Relaxed point defects in ZnBe4S5 (P21)

Each is one defect in a periodic cell, named by the atoms that it adds and removes. Nearby atoms may have rearranged, and its site needn't be the most stable one. Unless it was free, the lattice is the bulk crystal's, which may come from another functional.

Al in place of one Zn atom (AlBe32S40Zn7, charge +1), loosely relaxed in r2SCAN:
80
Lattice="-3.0377 5.7752 -8.7701 -3.0377 -5.7752 -8.7701 -12.1378 0 -0.003" pbc="T T T"
S -14.055 -0.755 -15.775
S -7.941 -0.771 -15.775
Al -16.175 -0.018 -15.797
Zn -10.116 0.019 -15.797
Be -13.133 0.001 -13.968
Be -7.106 0.002 -14.012
S -13.124 2.13 -14.006
S -7.066 2.129 -14.013
S -11.194 -0.775 -13.913
S -5.087 -0.758 -13.949
S -16.133 2.113 -12.416
S -10.067 2.113 -12.42
Be -14.179 -2.907 -12.331
Be -8.107 -2.903 -12.322
S -14.189 -0.759 -12.305
S -8.115 -0.757 -12.319
Be -16.16 0.013 -12.252
Be -10.114 0.001 -12.277
Be -14.174 2.877 -12.315
Be -8.113 2.877 -12.314
S -13.315 -3.659 -10.556
Be -13.198 -0.003 -10.578
Be -7.141 0.006 -10.589
S -7.247 -3.659 -10.549
Zn -11.139 -2.87 -10.537
Zn -5.078 -2.879 -10.531
S -11.156 -0.567 -10.514
S -5.088 -0.569 -10.524
S -13.319 2.116 -10.543
S -7.247 2.119 -10.548
Zn -11.141 2.888 -10.53
Zn -5.078 2.895 -10.522
S -14.213 -0.79 -8.91
S -8.147 -0.771 -8.917
S -14.191 5.017 -8.871
S -8.159 5.001 -8.907
Be -4.06 -5.757 -8.755
Be -14.203 -2.895 -8.819
Be -8.107 -2.879 -8.79
Be -10.095 -0.003 -8.767
Be -4.026 -0.003 -8.767
Be -14.182 2.855 -8.781
Be -8.115 2.887 -8.785
S -10.062 -3.66 -8.645
S -4.001 -3.66 -8.637
S -10.067 2.113 -8.635
S -3.991 2.113 -8.638
S -13.122 -3.534 -7.043
S -7.053 -3.453 -7.043
Be -11.037 -2.898 -6.965
Be -5.012 -2.876 -6.966
S -10.968 -0.789 -7.001
S -4.896 -0.768 -7.007
Zn -13.14 -0.018 -7.019
Zn -7.073 0.011 -7.025
S -13.123 2.301 -7.042
S -7.052 2.319 -7.043
Be -11.08 2.85 -6.967
Be -5.008 2.881 -6.966
Be -8.089 -2.884 -5.282
Be -2.03 2.848 -5.288
Be -8.096 2.882 -5.287
Be -2.051 -2.9 -5.25
Be -10.101 -0.021 -5.227
Be -4.036 -0.021 -5.232
S -10.092 2.129 -5.248
S -4.017 2.129 -5.245
S -8.145 -0.774 -5.134
S -2.074 -0.793 -5.129
S -13.1 2.114 -3.654
S -7.028 2.117 -3.651
S -11.153 -0.758 -3.524
S -5.081 -0.757 -3.537
Be -13.144 -0.005 -3.499
Be -7.069 0.003 -3.511
Be -10.143 0.016 -1.836
Be -4.104 0.003 -1.812
S -8.118 -0.572 -1.746
S -2.046 -0.571 -1.732
Be -7.052 0.02 -0.03

Al in place of one Zn atom (AlBe32S40Zn7, charge -1), loosely relaxed in r2SCAN:
80
Lattice="-3.0377 5.7752 -8.7701 -3.0377 -5.7752 -8.7701 -12.1378 0 -0.003" pbc="T T T"
Be -13.19 -0.001 -17.525
Be -6.569 0.207 -16.821
S -7.997 -0.832 -15.767
S -14.207 -0.706 -15.776
Zn -10.12 0.006 -15.809
Al -16.576 0.097 -15.774
Be -6.582 0.205 -14.673
Be -13.196 -0.021 -14.019
S -13.121 2.126 -14.018
S -7.022 2.16 -14.033
S -11.232 -0.775 -13.922
S -5.026 -0.876 -13.775
S -16.138 2.099 -12.411
S -10.066 2.088 -12.427
Be -14.184 -2.914 -12.322
Be -8.136 -2.863 -12.287
S -14.184 -0.768 -12.289
Be -10.093 -0.05 -12.268
Be -8.105 2.836 -12.322
Be -14.185 2.866 -12.331
S -8.173 -0.797 -12.249
Be -16.162 -0.014 -12.185
S -13.314 -3.668 -10.553
Be -13.194 -0.011 -10.587
Be -7.188 -0.042 -10.605
S -13.309 2.095 -10.568
S -7.261 -3.684 -10.546
Zn -11.14 -2.879 -10.537
Zn -5.079 -2.94 -10.52
S -11.171 -0.574 -10.498
S -5.107 -0.604 -10.472
S -7.262 2.091 -10.542
Zn -11.138 2.889 -10.547
Zn -5.105 2.955 -10.533
S -14.129 4.919 -9.011
S -14.22 -0.765 -8.922
S -8.157 -0.78 -8.885
S -8.201 4.998 -8.911
Be -14.181 -2.857 -8.792
Be -8.103 -2.894 -8.791
Be -10.096 0.007 -8.768
Be -4.045 0.003 -8.762
Be -14.189 2.836 -8.808
Be -8.129 2.892 -8.793
S -4.006 2.104 -8.652
S -10.057 -3.663 -8.644
S -3.965 -3.627 -8.622
S -10.089 2.13 -8.63
S -7.033 -3.457 -7.043
S -13.059 -3.438 -7.046
Be -11.027 -2.875 -6.973
Be -4.968 -2.85 -6.965
S -10.962 -0.764 -7.015
S -4.903 -0.75 -6.996
Zn -13.142 -0.007 -7.034
Zn -7.078 0.01 -7.021
S -13.148 2.293 -7.044
S -7.066 2.312 -7.045
Be -11.129 2.925 -6.972
Be -4.999 2.864 -6.959
Be -8.085 -2.902 -5.285
Be -2.022 -2.863 -5.275
S -10.112 2.142 -5.262
Be -2.034 2.814 -5.252
Be -8.113 2.892 -5.293
S -2.075 -0.771 -5.16
Be -10.116 -0.012 -5.244
Be -4.042 -0.02 -5.22
S -4.032 2.113 -5.224
S -8.161 -0.782 -5.139
S -7.051 2.102 -3.661
S -11.167 -0.767 -3.571
S -5.111 -0.783 -3.557
S -13.088 2.072 -3.641
Be -13.199 -0.043 -3.477
Be -7.075 -0.01 -3.521
Be -10.149 -0.008 -1.883
S -8.117 -0.574 -1.768
S -2.103 -0.571 -1.788
Be -4.093 -0.036 -1.843

Al in place of one Zn atom (AlBe32S40Zn7, charge -3), relaxed in r2SCAN:
80
Lattice="-3.0377 5.7752 -8.7701 -3.0377 -5.7752 -8.7701 -12.1378 0 -0.003" pbc="T T T"
Be -6.411 0.226 -16.667
S -13.971 -0.789 -15.88
Zn -10.08 -0.004 -15.8
S -7.964 -0.817 -15.748
Al -16.418 0.233 -15.408
Be -6.539 0.124 -14.55
Be -13.195 -0.043 -14.088
S -13.143 2.127 -14.052
S -7.027 2.15 -14.007
S -11.2 -0.774 -13.924
S -5.472 -1.074 -13.308
Be -15.941 0.105 -13.184
S -16.154 2.102 -12.486
Be -14.206 -2.9 -12.351
S -14.192 -0.77 -12.384
S -10.097 2.086 -12.429
Be -14.225 2.873 -12.365
Be -8.152 -2.862 -12.269
Be -8.115 2.818 -12.314
Be -10.179 -0.054 -12.221
S -8.314 -0.815 -12.121
S -13.331 -3.638 -10.574
Be -13.31 0.022 -10.628
S -13.352 2.134 -10.572
Zn -11.17 2.896 -10.561
Zn -5.084 2.891 -10.575
S -7.253 -3.693 -10.543
Zn -11.153 -2.872 -10.537
Zn -5.079 -2.853 -10.488
S -11.28 -0.567 -10.476
Be -7.204 -0.08 -10.525
S -7.275 2.073 -10.538
S -5.213 -0.599 -10.275
S -14.293 -0.701 -8.945
S -14.026 4.99 -8.896
S -8.12 4.995 -8.939
Be -8.113 -2.9 -8.795
Be -14.206 -2.789 -8.822
S -8.24 -0.79 -8.835
Be -10.156 0.005 -8.764
Be -14.19 2.921 -8.771
Be -8.127 2.889 -8.811
Be -10.067 5.748 -8.8
S -10.058 -3.668 -8.66
Be -4.125 0.029 -8.709
S -10.094 2.112 -8.666
S -3.946 -3.653 -8.583
S -4.01 2.141 -8.627
S -13.087 -3.283 -7.146
Zn -13.191 0.051 -7.057
S -7.039 -3.463 -7.044
Be -11.066 -2.847 -7.004
S -11.002 -0.727 -6.997
Zn -7.089 0.001 -7.023
S -7.078 2.313 -7.05
S -13.151 2.358 -7.004
Be -11.087 2.926 -7
Be -4.959 -2.867 -6.941
S -4.924 -0.764 -6.925
Be -5.004 2.885 -6.95
Be -8.114 -2.91 -5.297
Be -2.012 -2.821 -5.32
S -10.108 2.131 -5.269
Be -8.117 2.898 -5.294
S -2.091 -0.73 -5.162
Be -10.127 -0.005 -5.231
Be -4.072 -0.032 -5.185
S -4.095 2.072 -5.214
Be -2.109 2.838 -5.175
S -8.175 -0.786 -5.137
S -7.072 2.089 -3.657
S -11.163 -0.762 -3.552
S -13.093 2.053 -3.605
S -5.123 -0.797 -3.527
Be -13.194 -0.042 -3.467
Be -7.087 -0.019 -3.521
S -8.111 -0.569 -1.78
S -2.081 -0.612 -1.792
Be -10.169 0.009 -1.829
Be -4.048 -0.042 -1.847

Al in place of one Zn atom (AlBe32S40Zn7, charge -2, atomic moments summing to 0.4 μB), relaxed in r2SCAN:
80
Lattice="-3.0377 5.7752 -8.7701 -3.0377 -5.7752 -8.7701 -12.1378 0 -0.003" pbc="T T T"
Be -6.533 0.223 -16.773
S -14.043 -0.777 -15.807
S -8 -0.824 -15.762
Zn -10.123 -0.005 -15.806
Al -16.563 0.18 -15.581
Be -6.593 0.191 -14.629
Be -13.188 -0.041 -14.05
S -13.137 2.12 -14.038
S -7.031 2.166 -14.032
S -11.218 -0.777 -13.906
S -5.25 -1.005 -13.605
S -16.153 2.08 -12.455
S -10.078 2.085 -12.429
Be -14.19 -2.913 -12.336
Be -8.138 -2.867 -12.289
S -14.207 -0.767 -12.32
Be -8.111 2.832 -12.327
Be -14.2 2.855 -12.347
S -8.222 -0.806 -12.212
Be -10.12 -0.053 -12.244
Be -16.206 -0.042 -12.241
S -13.323 -3.655 -10.567
S -7.253 -3.684 -10.553
Be -13.234 0.012 -10.612
Be -7.189 -0.049 -10.603
S -13.324 2.118 -10.57
S -7.258 2.086 -10.553
Zn -5.088 2.946 -10.567
Zn -11.145 -2.882 -10.532
Zn -5.072 -2.922 -10.526
S -11.208 -0.574 -10.49
S -5.112 -0.588 -10.454
Zn -11.145 2.894 -10.547
S -14.255 -0.713 -8.953
S -8.164 -0.785 -8.884
S -14.091 4.964 -8.935
S -8.153 4.995 -8.941
Be -8.103 -2.9 -8.797
Be -14.187 -2.804 -8.82
Be -10.102 0.006 -8.775
Be -4.065 0.036 -8.764
Be -14.183 2.884 -8.788
Be -8.123 2.891 -8.807
Be -10.105 5.751 -8.757
S -10.048 -3.669 -8.651
S -10.075 2.115 -8.651
S -4.01 2.132 -8.652
S -3.96 -3.626 -8.619
S -13.074 -3.299 -7.135
Zn -13.152 0.012 -7.057
S -7.038 -3.462 -7.045
Be -11.049 -2.855 -7.001
Be -4.971 -2.855 -6.97
S -4.916 -0.754 -7.002
S -10.957 -0.742 -7.012
Zn -7.089 0.01 -7.02
S -13.14 2.312 -7.031
S -7.074 2.316 -7.048
Be -11.082 2.921 -6.981
Be -5.008 2.871 -6.962
Be -8.104 -2.912 -5.29
Be -2.014 -2.858 -5.331
S -10.101 2.128 -5.257
Be -8.117 2.894 -5.29
S -2.082 -0.761 -5.169
Be -10.115 -0.013 -5.233
Be -4.058 -0.036 -5.226
S -4.069 2.078 -5.231
Be -2.076 2.787 -5.216
S -8.161 -0.789 -5.136
S -7.056 2.094 -3.657
S -11.163 -0.777 -3.56
S -5.115 -0.791 -3.555
S -13.083 2.051 -3.635
Be -13.191 -0.051 -3.485
Be -7.079 -0.015 -3.514
Be -4.069 -0.036 -1.857
S -8.115 -0.572 -1.765
S -2.089 -0.58 -1.798
Be -10.164 -0.005 -1.845

Al in place of one Zn atom (AlBe32S40Zn7, atomic moments summing to 0.4 μB), loosely relaxed in r2SCAN:
80
Lattice="-3.0377 5.7752 -8.7701 -3.0377 -5.7752 -8.7701 -12.1378 0 -0.003" pbc="T T T"
Be -13.192 0.001 -17.515
Al -15.993 0.086 -16.106
S -7.954 -0.768 -15.778
Zn -10.129 0.007 -15.803
S -13.918 -0.846 -15.694
S -4.994 -0.693 -14.11
Be -7.028 0.001 -14.05
S -13.128 2.122 -14.005
S -7.066 2.143 -14.014
S -11.149 -0.781 -13.883
Be -13.094 -0.027 -13.948
S -16.138 2.128 -12.415
S -10.064 2.105 -12.417
Be -14.175 -2.909 -12.312
Be -8.099 -2.897 -12.325
S -14.179 -0.761 -12.298
S -8.069 -0.752 -12.338
Be -16.161 0.015 -12.336
Be -10.074 -0.008 -12.269
Be -14.179 2.879 -12.317
Be -8.115 2.876 -12.321
S -5.078 -0.568 -10.567
Be -13.194 -0.008 -10.582
Be -7.123 0.004 -10.6
S -13.317 2.103 -10.553
S -13.327 -3.671 -10.532
S -7.254 -3.655 -10.549
Zn -11.146 -2.898 -10.519
Zn -5.077 -2.879 -10.534
S -11.142 -0.582 -10.512
S -7.249 2.119 -10.55
Zn -11.142 2.888 -10.526
Zn -5.076 2.906 -10.521
S -14.325 4.937 -8.956
S -14.218 -0.777 -8.914
S -8.137 -0.775 -8.926
S -8.175 5.006 -8.92
Be -14.195 -2.883 -8.782
Be -8.126 -2.886 -8.785
Be -10.087 -0.01 -8.768
Be -4.037 -0.011 -8.79
Be -14.216 2.844 -8.807
Be -8.119 2.895 -8.788
S -10.076 -3.67 -8.62
S -4.005 -3.664 -8.639
S -10.058 2.098 -8.638
S -4.018 2.091 -8.637
S -13.108 2.305 -7.067
S -7.059 -3.457 -7.042
S -13.163 -3.411 -6.98
Be -11.077 -2.885 -6.955
Be -5.014 -2.882 -6.968
S -10.96 -0.776 -6.999
S -4.898 -0.769 -7.015
Zn -13.14 -0.005 -7.017
Zn -7.076 0.009 -7.026
S -7.06 2.32 -7.039
Be -5.015 2.888 -6.966
Be -11.039 2.834 -6.944
Be -8.099 -2.896 -5.28
S -4.005 2.158 -5.252
Be -8.096 2.878 -5.273
Be -2.003 2.92 -5.329
Be -2.06 -2.84 -5.235
Be -10.104 -0.032 -5.214
Be -4.045 0.01 -5.234
S -10.08 2.102 -5.219
S -8.145 -0.783 -5.133
S -2.093 -0.737 -5.115
S -13.103 2.143 -3.671
S -7.022 2.107 -3.643
S -11.164 -0.755 -3.53
S -5.096 -0.753 -3.549
Be -13.156 0.025 -3.498
Be -7.083 -0.013 -3.498
S -2.089 -0.559 -1.755
Be -10.176 -0.007 -1.787
Be -4.131 0.004 -1.822
S -8.135 -0.584 -1.734
Be -1.056 -0.002 -0.008
